Relaxed structures: Pnma SrCaSn(100) on I4/mmm Ba2HfS4(001)

1 cell of SrCaSn(100) on 2 of Ba2HfS4(001), with [010] along [010]; the film is strained by +2.5% and −4.3% in the plane and +1.0% along its normal. The learned potential PET-MAD placed the film on the substrate, for up to three pairs of terminations. DFT then relaxed up to 6 Å on each side of the interface, with the rest of the substrate held and the rest of the film rigid, and the same atoms of each slab alone.

The interface (12 Ba, 12 Ca, 6 Hf, 24 S, 12 Sn and 12 Sr atoms), relaxed in r2SCAN+rVV10:
78
Lattice="4.9221 0 0 0 9.8442 0 0 0 61.44" pbc="T T F"
S 4.919 4.919 6.859
S 4.919 9.841 6.859
Ba 2.464 2.459 7.278
Ba 2.464 7.381 7.278
S 0.004 2.459 9.419
Hf 0.001 4.92 9.378
S 2.462 4.919 9.418
S 0.004 7.381 9.419
Hf 0.001 9.842 9.378
S 2.462 9.841 9.418
Ba 2.461 2.461 11.653
Ba 2.461 7.383 11.653
S 0 0 11.971
S 0 4.922 11.971
S 2.461 2.461 14.727
S 2.461 7.383 14.727
Ba 0 0 15.046
Ba 0 4.922 15.046
S 2.461 0 17.284
S 0 2.461 17.284
Hf 2.461 2.461 17.284
S 2.461 4.922 17.284
S 0 7.383 17.284
Hf 2.461 7.383 17.284
Ba 0 0 19.521
Ba 0 4.922 19.521
S 2.461 2.461 19.84
S 2.461 7.383 19.84
S 0 0 22.596
S 0 4.922 22.596
Ba 2.461 2.461 22.914
Ba 2.461 7.383 22.914
S 4.92 2.455 25.14
Hf 4.921 4.922 25.097
Hf 4.921 9.84 25.126
S 2.461 4.93 25.158
S 4.921 7.386 25.205
S 2.46 9.817 25.191
Ba 2.458 2.415 27.319
Ba 2.458 7.384 27.443
S 0.001 4.915 27.648
S 4.921 0.043 27.759
Sr 4.915 4.325 30.331
Ca 4.916 0.369 30.473
Sn 2.454 2.358 31.461
Sn 4.913 7.331 31.893
Ca 2.453 5.532 32.693
Sr 2.453 9.353 33.51
Sr 4.914 2.896 34.054
Ca 4.914 6.814 35.098
Sn 2.453 4.955 35.87
Sn 4.913 0.03 36.091
Ca 2.45 1.869 36.861
Sr 2.454 7.878 37.896
Sr 4.915 4.359 38.315
Ca 4.915 0.52 39.349
Sn 2.453 2.357 40.117
Sn 4.915 7.283 40.345
Ca 2.456 5.443 41.112
Sr 2.452 9.279 42.149
Sr 4.913 2.953 42.564
Ca 4.913 6.792 43.601
Sn 2.453 4.955 44.372
Sn 4.913 0.03 44.593
Ca 2.45 1.869 45.364
Sr 2.454 7.878 46.398
Sr 4.915 4.359 46.817
Ca 4.915 0.52 47.851
Sn 2.453 2.357 48.619
Sn 4.915 7.283 48.847
Ca 2.455 5.43 49.596
Sr 2.453 9.26 50.653
Sr 4.914 2.921 51.126
Ca 4.916 6.665 52.052
Sn 2.456 4.902 52.792
Sn 4.908 9.809 53.3
Ca 2.443 1.991 54.001
Sr 2.446 7.841 54.595

The strained slab of Pnma SrCaSn(100) alone (12 Ca, 12 Sn and 12 Sr atoms), relaxed in r2SCAN+rVV10:
36
Lattice="4.9221 0 0 0 9.8442 0 0 0 38.4" pbc="T T F"
Sr 4.91 4.347 6.975
Ca 4.91 0.385 7.567
Sn 2.449 2.401 8.289
Sn 4.91 7.301 8.759
Ca 2.449 5.553 9.492
Sr 2.45 9.296 10.423
Sr 4.91 2.959 10.918
Ca 4.911 6.794 11.943
Sn 2.45 4.94 12.715
Sn 4.91 0.015 12.936
Ca 2.448 1.855 13.707
Sr 2.451 7.864 14.742
Sr 4.912 4.345 15.16
Ca 4.913 0.505 16.194
Sn 2.45 2.342 16.963
Sn 4.913 7.269 17.191
Ca 2.453 5.429 17.957
Sr 2.449 9.264 18.994
Sr 4.91 2.939 19.409
Ca 4.91 6.777 20.447
Sn 2.45 4.94 21.217
Sn 4.91 0.015 21.438
Ca 2.448 1.855 22.209
Sr 2.451 7.864 23.244
Sr 4.912 4.345 23.662
Ca 4.913 0.505 24.697
Sn 2.45 2.342 25.465
Sn 4.913 7.269 25.693
Ca 2.453 5.415 26.442
Sr 2.45 9.245 27.499
Sr 4.911 2.906 27.971
Ca 4.913 6.651 28.898
Sn 2.453 4.888 29.637
Sn 4.906 9.795 30.146
Ca 2.44 1.977 30.847
Sr 2.443 7.827 31.441
